Relaxed point defects in GeGa2Se2Si (R-3m)

Each is one defect in a periodic cell, named by the atoms that it adds and removes. Nearby atoms may have rearranged, and its site needn't be the most stable one. Unless it was free, the lattice is the bulk crystal's, which may come from another functional.

Ge in place of one Ga atom (Ga63Ge33Se64Si32, charge +1), relaxed in r2SCAN+rVV10:
192
Lattice="-15.3315 0 0 -7.6657 -13.2774 0 -7.6657 4.4258 22.2724" pbc="T T T"
Ge -7.665 -4.425 0.336
Ge -19.168 -11.068 0.447
Ge -15.332 -11.069 0.447
Ge -11.49 -11.072 0.448
Ge -7.663 -11.073 0.449
Ge -9.58 -7.765 0.433
Ge -5.745 -7.766 0.436
Ge -17.25 -7.743 0.446
Ge -13.415 -7.749 0.446
Ge -15.328 -4.419 0.447
Ge -11.511 -4.414 0.436
Ge -3.818 -4.421 0.437
Ge -13.423 -1.103 0.447
Ge -9.598 -1.097 0.437
Ge -5.741 -1.096 0.436
Ge -1.916 -1.107 0.45
Ga -21.044 -7.766 2.848
Ga -9.627 -7.765 2.844
Ga -19.135 -4.454 2.849
Ga -11.538 -4.451 2.847
Ge -7.668 -4.43 2.801
Ga -9.584 -1.065 2.849
Ga -5.756 -1.064 2.849
Ga -22.999 -11.072 2.867
Ga -19.163 -11.064 2.869
Ga -15.332 -11.054 2.866
Ga -11.506 -11.065 2.87
Ga -17.238 -7.757 2.865
Ga -13.43 -7.756 2.864
Ga -15.335 -4.435 2.87
Ga -17.252 -1.112 2.869
Ga -13.42 -1.107 2.866
Se -7.67 -6.597 3.934
Se -9.545 -3.344 3.935
Se -5.792 -3.341 3.937
Se -21.089 -9.953 3.99
Se -17.25 -9.962 3.989
Se -13.418 -9.959 3.99
Se -9.578 -9.952 3.987
Se -19.162 -6.645 3.98
Se -15.335 -6.643 3.988
Se -11.506 -6.641 3.979
Se -17.261 -3.324 3.991
Se -13.411 -3.319 3.988
Se -15.336 -0.005 3.987
Se -11.499 -0.008 3.992
Se -7.67 0.003 3.981
Se -3.839 -0.009 3.991
Se -22.995 -11.062 7.244
Se -19.163 -11.061 7.244
Se -15.329 -11.062 7.245
Se -11.496 -11.062 7.243
Se -21.081 -7.739 7.243
Se -17.247 -7.74 7.245
Se -13.412 -7.74 7.247
Se -9.575 -7.74 7.244
Se -19.165 -4.418 7.24
Se -15.33 -4.419 7.243
Se -11.493 -4.418 7.244
Se -7.662 -4.42 7.248
Se -17.246 -1.101 7.242
Se -13.414 -1.101 7.242
Se -9.58 -1.105 7.242
Se -5.746 -1.106 7.239
Ga -24.911 -9.955 8.359
Ga -21.079 -9.954 8.359
Ga -17.246 -9.953 8.36
Ga -13.412 -9.954 8.361
Ga -22.994 -6.633 8.364
Ga -19.162 -6.631 8.359
Ga -15.33 -6.631 8.36
Ga -11.495 -6.632 8.359
Ga -21.077 -3.312 8.363
Ga -17.246 -3.312 8.359
Ga -13.413 -3.312 8.359
Ga -9.578 -3.313 8.364
Ga -19.161 0.004 8.359
Ga -15.33 0.004 8.36
Ga -11.497 0.004 8.359
Ga -7.662 0.003 8.359
Si -24.913 -9.958 10.75
Si -21.081 -9.956 10.751
Si -17.248 -9.958 10.751
Si -13.415 -9.957 10.752
Si -22.996 -6.638 10.754
Si -19.164 -6.637 10.751
Si -15.331 -6.637 10.751
Si -11.496 -6.638 10.752
Si -21.08 -3.319 10.753
Si -17.249 -3.318 10.751
Si -13.415 -3.319 10.75
Si -9.582 -3.318 10.754
Si -19.165 0 10.75
Si -15.331 0 10.751
Si -11.498 0 10.75
Si -7.665 -0.001 10.751
Si -22.997 -8.853 11.521
Si -19.164 -8.852 11.52
Si -15.332 -8.852 11.52
Si -11.498 -8.853 11.52
Si -21.08 -5.533 11.522
Si -17.248 -5.533 11.52
Si -13.414 -5.533 11.519
Si -9.581 -5.533 11.522
Si -19.164 -2.213 11.521
Si -15.331 -2.214 11.519
Si -11.499 -2.213 11.521
Si -7.665 -2.214 11.522
Si -17.248 1.105 11.519
Si -13.414 1.106 11.519
Si -9.581 1.105 11.519
Si -5.749 1.106 11.52
Ga -22.999 -8.859 13.912
Ga -19.164 -8.857 13.912
Ga -15.334 -8.857 13.912
Ga -11.502 -8.857 13.912
Ga -21.08 -5.539 13.913
Ga -17.249 -5.539 13.912
Ga -13.418 -5.539 13.911
Ga -9.586 -5.539 13.913
Ga -19.165 -2.217 13.913
Ga -15.334 -2.219 13.911
Ga -11.503 -2.217 13.913
Ga -7.667 -2.215 13.914
Ga -17.251 1.101 13.911
Ga -13.417 1.102 13.911
Ga -9.583 1.102 13.911
Ga -5.752 1.102 13.912
Se -24.916 -7.752 15.027
Se -21.082 -7.752 15.026
Se -17.249 -7.75 15.029
Se -13.418 -7.75 15.028
Se -22.999 -4.43 15.023
Se -19.164 -4.429 15.027
Se -15.334 -4.431 15.027
Se -11.503 -4.43 15.026
Se -21.08 -1.109 15.028
Se -17.248 -1.11 15.028
Se -13.419 -1.109 15.028
Se -9.585 -1.109 15.026
Se -19.166 2.208 15.027
Se -15.334 2.206 15.027
Se -11.5 2.209 15.026
Se -7.668 2.209 15.028
Se -19.159 -8.851 18.291
Se -15.328 -8.85 18.289
Se -26.829 -8.85 18.291
Se -22.992 -8.849 18.302
Se -24.907 -5.529 18.288
Se -21.079 -5.528 18.291
Se -17.242 -5.53 18.29
Se -13.413 -5.53 18.29
Se -22.992 -2.213 18.292
Se -19.161 -2.211 18.306
Se -15.328 -2.208 18.298
Se -11.495 -2.208 18.303
Se -21.077 1.111 18.291
Se -17.243 1.106 18.299
Se -13.415 1.106 18.302
Se -9.581 1.112 18.289
Ga -24.917 -7.739 19.401
Ga -21.069 -7.738 19.402
Ga -17.241 -7.743 19.402
Ga -13.415 -7.743 19.401
Ga -22.994 -4.424 19.41
Ga -19.159 -4.432 19.403
Ga -15.328 -4.428 19.4
Ga -11.495 -4.43 19.399
Ga -21.084 -1.098 19.406
Ga -17.244 -1.104 19.397
Ga -13.413 -1.105 19.397
Ga -9.571 -1.097 19.402
Ga -19.166 2.219 19.4
Ga -15.33 2.216 19.395
Ga -11.491 2.218 19.403
Ga -7.664 2.218 19.402
Ge -28.747 -7.744 21.821
Ge -24.916 -7.736 21.82
Ge -21.079 -7.733 21.822
Ge -17.243 -7.748 21.823
Ge -26.821 -4.432 21.818
Ge -22.999 -4.427 21.832
Ge -19.171 -4.434 21.823
Ge -15.328 -4.437 21.82
Ge -24.903 -1.106 21.822
Ge -21.086 -1.11 21.826
Ge -17.279 -1.124 21.827
Ge -13.384 -1.127 21.828
Ge -23.001 2.217 21.822
Ge -19.175 2.223 21.82
Ge -11.497 2.217 21.824
Ge -15.336 2.252 21.825

One interstitial Ga atom (Ga65Ge32Se64Si32, charge +1), relaxed in r2SCAN+rVV10:
193
Lattice="-15.3315 0 0 -7.6657 -13.2774 0 -7.6657 4.4258 22.2724" pbc="T T T"
Ge -19.158 -11.059 0.361
Ge -15.33 -11.059 0.411
Ge -11.502 -11.062 0.413
Ge -7.672 -11.055 0.364
Ge -17.251 -7.737 0.412
Ge -13.419 -7.745 0.414
Ge -9.588 -7.738 0.411
Ge -5.752 -7.729 0.375
Ge -15.333 -4.427 0.411
Ge -11.498 -4.424 0.41
Ge -7.664 -4.422 0.409
Ge -3.833 -4.418 0.408
Ge -13.417 -1.109 0.361
Ge -9.574 -1.112 0.375
Ge -5.753 -1.101 0.408
Ge -1.927 -1.108 0.377
Ga -15.331 -11.065 2.833
Ga -11.508 -11.065 2.835
Ga -19.134 -11.04 2.768
Ga -7.709 -11.041 2.771
Ga -17.251 -7.743 2.834
Ga -13.421 -7.747 2.836
Ga -9.589 -7.741 2.834
Ga -5.756 -7.658 2.791
Ga -19.174 -4.421 2.832
Ga -15.338 -4.428 2.833
Ga -11.498 -4.428 2.832
Ga -7.663 -4.421 2.833
Ga -13.422 -1.147 2.769
Ga -9.516 -1.147 2.791
Ga -5.755 -1.115 2.832
Ga -1.996 -1.146 2.793
Se -21.084 -9.928 3.86
Se -13.417 -3.311 3.949
Se -15.358 -0.01 3.865
Se -11.48 -0.011 3.859
Se -17.257 -9.962 3.951
Se -13.419 -9.96 3.958
Se -9.581 -9.961 3.953
Se -19.169 -6.631 3.951
Se -15.337 -6.637 3.955
Se -11.502 -6.637 3.955
Se -7.67 -6.631 3.954
Se -17.257 -3.32 3.952
Se -9.579 -3.321 3.954
Se -5.752 -3.319 3.962
Se -7.665 -0.004 3.951
Se -3.844 -0.004 3.953
Ga -13.417 1.105 5.608
Se -15.322 -11.061 7.271
Se -11.505 -11.06 7.272
Se -21.078 -7.749 7.273
Se -17.24 -7.741 7.271
Se -13.412 -7.745 7.263
Se -9.586 -7.741 7.27
Se -19.16 -4.427 7.268
Se -15.33 -4.435 7.27
Se -11.496 -4.432 7.269
Se -7.664 -4.427 7.268
Se -17.241 -1.104 7.273
Se -9.584 -1.104 7.273
Se -5.747 -1.103 7.268
Se -23.021 -11.051 7.357
Se -19.142 -11.052 7.353
Se -13.414 -1.135 7.358
Ga -21.08 -9.915 8.447
Ga -17.172 -9.917 8.424
Ga -13.412 -9.948 8.395
Ga -9.654 -9.916 8.427
Ga -22.997 -6.634 8.393
Ga -19.157 -6.634 8.394
Ga -15.321 -6.643 8.394
Ga -11.502 -6.642 8.393
Ga -13.413 -3.405 8.426
Ga -21.077 -3.318 8.388
Ga -17.247 -3.324 8.393
Ga -9.576 -3.324 8.392
Ga -19.166 0.001 8.393
Ga -15.365 -0.021 8.448
Ga -11.458 -0.021 8.447
Ga -7.657 0.001 8.393
Si -24.922 -9.955 10.813
Si -21.082 -9.955 10.825
Si -17.239 -9.956 10.811
Si -13.415 -9.958 10.788
Si -22.999 -6.639 10.785
Si -19.162 -6.64 10.785
Si -15.33 -6.643 10.788
Si -11.501 -6.643 10.787
Si -21.08 -3.322 10.779
Si -17.248 -3.324 10.784
Si -13.414 -3.333 10.812
Si -9.583 -3.324 10.784
Si -19.166 -0.001 10.785
Si -15.336 -0.005 10.826
Si -11.493 -0.006 10.825
Si -7.663 -0.002 10.784
Si -19.165 -2.217 11.55
Si -7.666 -2.217 11.549
Si -15.323 -8.85 11.576
Si -11.509 -8.85 11.576
Si -23.004 -8.846 11.572
Si -19.159 -8.848 11.569
Si -21.081 -5.535 11.551
Si -17.246 -5.537 11.556
Si -13.415 -5.547 11.576
Si -9.585 -5.537 11.556
Si -15.335 -2.226 11.569
Si -11.495 -2.226 11.571
Si -17.258 1.105 11.571
Si -13.415 1.103 11.573
Si -9.572 1.104 11.57
Si -5.749 1.106 11.556
Ga -24.917 -5.538 13.947
Ga -21.082 -5.538 13.942
Ga -17.247 -5.539 13.948
Ga -22.998 -2.219 13.94
Ga -19.166 -2.219 13.941
Ga -21.082 1.103 13.947
Ga -26.842 -8.852 13.967
Ga -23.004 -8.852 13.962
Ga -19.161 -8.853 13.959
Ga -15.326 -8.854 13.966
Ga -13.416 -5.545 13.966
Ga -15.334 -2.223 13.959
Ga -11.497 -2.223 13.96
Ga -17.256 1.103 13.961
Ga -13.416 1.101 13.964
Ga -9.578 1.102 13.96
Se -24.918 -7.746 15.07
Se -21.081 -7.746 15.065
Se -17.247 -7.748 15.071
Se -13.418 -7.749 15.092
Se -22.997 -4.431 15.055
Se -19.165 -4.431 15.055
Se -15.334 -4.433 15.069
Se -11.497 -4.433 15.07
Se -21.082 -1.112 15.054
Se -17.253 -1.115 15.064
Se -13.415 -1.115 15.068
Se -9.577 -1.114 15.065
Se -19.169 2.209 15.071
Se -15.335 2.21 15.068
Se -11.496 2.21 15.068
Se -7.663 2.207 15.07
Se -26.824 -8.849 18.248
Se -22.99 -8.849 18.243
Se -19.164 -8.848 18.245
Se -15.332 -8.849 18.247
Se -24.909 -5.526 18.25
Se -17.248 -5.526 18.249
Se -13.414 -5.523 18.247
Se -15.329 -2.203 18.244
Se -11.496 -2.204 18.243
Se -21.079 1.107 18.249
Se -17.242 1.107 18.243
Se -13.41 1.112 18.221
Se -9.582 1.109 18.244
Se -21.078 -5.528 18.258
Se -22.995 -2.207 18.257
Se -19.161 -2.209 18.258
Ga -15.317 2.211 19.348
Ga -24.902 -7.744 19.355
Ga -21.077 -7.743 19.365
Ga -17.249 -7.742 19.357
Ga -13.411 -7.74 19.351
Ga -22.994 -4.421 19.369
Ga -19.161 -4.422 19.371
Ga -15.331 -4.414 19.355
Ga -11.494 -4.414 19.355
Ga -21.077 -1.102 19.37
Ga -17.242 -1.101 19.366
Ga -13.411 -1.09 19.35
Ga -9.582 -1.1 19.365
Ga -19.155 2.211 19.353
Ga -11.502 2.214 19.351
Ga -7.666 2.213 19.355
Ge -28.747 -7.74 21.769
Ge -24.899 -7.745 21.773
Ge -21.081 -7.741 21.787
Ge -17.259 -7.741 21.775
Ge -26.826 -4.411 21.773
Ge -23.002 -4.42 21.791
Ge -19.167 -4.423 21.793
Ge -15.34 -4.408 21.772
Ge -24.916 -1.1 21.787
Ge -21.079 -1.106 21.792
Ge -17.246 -1.1 21.788
Ge -13.412 -1.087 21.77
Ge -23.005 2.205 21.773
Ge -19.159 2.206 21.771
Ge -15.318 2.209 21.767
Ge -11.513 2.214 21.77

Ga in place of one Si atom (Ga65Ge32Se64Si31, charge -1), relaxed in r2SCAN+rVV10:
192
Lattice="-15.3315 0 0 -7.6657 -13.2774 0 -7.6657 4.4258 22.2724" pbc="T T T"
Ge -19.16 -11.065 0.446
Ge -11.498 -11.065 0.446
Ge -17.251 -7.744 0.449
Ge -9.587 -7.742 0.445
Ge -5.75 -7.747 0.447
Ge -15.329 -4.429 0.446
Ge -11.497 -4.426 0.448
Ge -7.664 -4.427 0.441
Ge -3.832 -4.426 0.448
Ge -9.583 -1.109 0.448
Ge -5.754 -1.104 0.444
Ge -15.33 -11.063 0.452
Ge -7.664 -11.063 0.454
Ge -13.417 -7.748 0.452
Ge -13.417 -1.105 0.45
Ge -1.918 -1.109 0.454
Ga -22.998 -11.067 2.874
Ga -19.163 -11.068 2.867
Ga -15.332 -11.067 2.873
Ga -11.502 -11.067 2.868
Ga -21.081 -7.749 2.869
Ga -17.249 -7.749 2.871
Ga -13.417 -7.75 2.874
Ga -9.586 -7.748 2.867
Ga -19.164 -4.43 2.869
Ga -15.332 -4.431 2.867
Ga -11.499 -4.43 2.869
Ga -7.667 -4.429 2.864
Ga -17.251 -1.111 2.875
Ga -13.416 -1.11 2.872
Ga -9.583 -1.11 2.869
Ga -5.753 -1.108 2.866
Se -21.077 -9.96 3.984
Se -17.249 -9.96 3.987
Se -13.416 -9.961 3.99
Se -9.586 -9.959 3.983
Se -19.166 -6.641 3.986
Se -15.333 -6.642 3.987
Se -11.5 -6.641 3.986
Se -7.668 -6.641 3.981
Se -17.248 -3.327 3.985
Se -13.416 -3.325 3.983
Se -9.581 -3.323 3.983
Se -5.751 -3.322 3.981
Se -15.332 -0.003 3.986
Se -11.497 -0.002 3.983
Se -7.667 -0.003 3.986
Se -3.838 -0.001 3.983
Se -11.496 -11.065 7.25
Se -22.996 -11.036 7.204
Se -21.078 -7.74 7.25
Se -9.584 -7.741 7.25
Se -19.165 -4.428 7.249
Se -15.329 -4.421 7.249
Se -17.271 -1.119 7.205
Se -13.389 -1.117 7.203
Se -9.576 -1.105 7.248
Se -5.753 -1.106 7.248
Se -19.164 -11.064 7.25
Se -15.331 -11.064 7.251
Se -17.246 -7.742 7.251
Se -13.413 -7.744 7.25
Se -11.495 -4.428 7.25
Se -7.665 -4.425 7.253
Ga -24.894 -9.965 8.364
Ga -21.097 -9.965 8.363
Ga -17.251 -9.959 8.365
Ga -13.408 -9.959 8.366
Ga -22.997 -6.64 8.365
Ga -19.166 -6.635 8.366
Ga -15.328 -6.629 8.365
Ga -11.493 -6.635 8.367
Ga -21.077 -3.317 8.365
Ga -17.247 -3.298 8.363
Ga -13.41 -3.296 8.363
Ga -9.582 -3.316 8.365
Ga -19.148 -0.009 8.363
Ga -15.329 0.003 8.369
Ga -11.51 -0.011 8.362
Ga -7.663 -0.002 8.365
Si -24.925 -9.967 10.759
Si -21.065 -9.964 10.759
Si -17.248 -9.963 10.759
Si -13.412 -9.961 10.759
Si -22.997 -6.648 10.757
Si -19.163 -6.643 10.757
Si -15.331 -6.637 10.759
Si -11.501 -6.643 10.758
Si -21.079 -3.32 10.758
Si -17.241 -3.332 10.759
Si -13.427 -3.33 10.759
Si -9.589 -3.321 10.758
Si -19.172 0.011 10.758
Ga -15.331 -0.003 10.764
Si -11.493 0.01 10.758
Si -7.665 -0.003 10.757
Si -22.997 -8.867 11.515
Si -15.332 -8.854 11.519
Si -19.165 -8.848 11.522
Si -11.496 -8.849 11.521
Si -21.083 -5.536 11.522
Si -17.257 -5.537 11.522
Si -13.409 -5.536 11.521
Si -9.583 -5.537 11.523
Si -19.16 -2.211 11.514
Si -15.335 -2.239 11.525
Si -11.51 -2.211 11.516
Si -7.67 -2.218 11.523
Si -17.27 1.112 11.523
Si -13.395 1.114 11.524
Si -9.577 1.097 11.522
Si -5.758 1.099 11.523
Ga -23.003 -8.869 13.908
Ga -19.165 -8.869 13.915
Ga -15.336 -8.859 13.911
Ga -11.506 -8.869 13.914
Ga -21.085 -5.542 13.914
Ga -17.242 -5.539 13.915
Ga -13.427 -5.537 13.914
Ga -9.587 -5.54 13.915
Ga -19.161 -2.217 13.908
Ga -15.337 -2.249 13.901
Ga -11.51 -2.217 13.908
Ga -7.67 -2.222 13.915
Ga -17.277 1.11 13.899
Ga -13.395 1.113 13.899
Ga -9.592 1.105 13.915
Ga -5.748 1.105 13.916
Se -24.918 -7.753 15.027
Se -21.084 -7.755 15.027
Se -17.251 -7.753 15.029
Se -13.419 -7.752 15.028
Se -23 -4.434 15.034
Se -19.167 -4.435 15.026
Se -11.503 -4.433 15.028
Se -21.083 -1.114 15.028
Se -17.249 -1.113 15.02
Se -13.422 -1.111 15.019
Se -9.586 -1.113 15.027
Se -15.336 2.2 15.018
Se -7.669 2.207 15.029
Se -15.335 -4.454 15.062
Se -19.186 2.215 15.061
Se -11.484 2.215 15.062
Se -26.828 -8.847 18.294
Se -22.995 -8.848 18.288
Se -19.162 -8.847 18.295
Se -15.33 -8.849 18.295
Se -24.911 -5.53 18.289
Se -21.082 -5.528 18.288
Se -17.248 -5.531 18.295
Se -13.413 -5.53 18.293
Se -22.995 -2.211 18.29
Se -19.164 -2.211 18.288
Se -15.329 -2.211 18.291
Se -11.495 -2.211 18.288
Se -21.081 1.108 18.295
Se -17.249 1.111 18.289
Se -13.412 1.11 18.291
Se -9.58 1.109 18.293
Ga -24.909 -7.741 19.407
Ga -21.081 -7.74 19.405
Ga -17.245 -7.742 19.413
Ga -13.413 -7.741 19.409
Ga -22.996 -4.423 19.407
Ga -19.166 -4.422 19.405
Ga -15.33 -4.423 19.408
Ga -11.495 -4.422 19.405
Ga -21.078 -1.105 19.407
Ga -17.247 -1.103 19.402
Ga -13.411 -1.104 19.405
Ga -9.58 -1.104 19.405
Ga -19.163 2.216 19.408
Ga -15.331 2.217 19.402
Ga -11.497 2.216 19.409
Ga -7.665 2.216 19.41
Ge -28.744 -7.744 21.83
Ge -24.907 -7.747 21.829
Ge -21.079 -7.742 21.826
Ge -17.243 -7.748 21.835
Ge -26.829 -4.427 21.826
Ge -22.998 -4.425 21.83
Ge -19.166 -4.427 21.826
Ge -15.333 -4.426 21.83
Ge -24.911 -1.106 21.826
Ge -21.076 -1.11 21.829
Ge -17.247 -1.105 21.823
Ge -13.41 -1.109 21.826
Ge -22.997 2.212 21.831
Ge -19.166 2.214 21.83
Ge -15.332 2.213 21.823
Ge -11.498 2.214 21.831
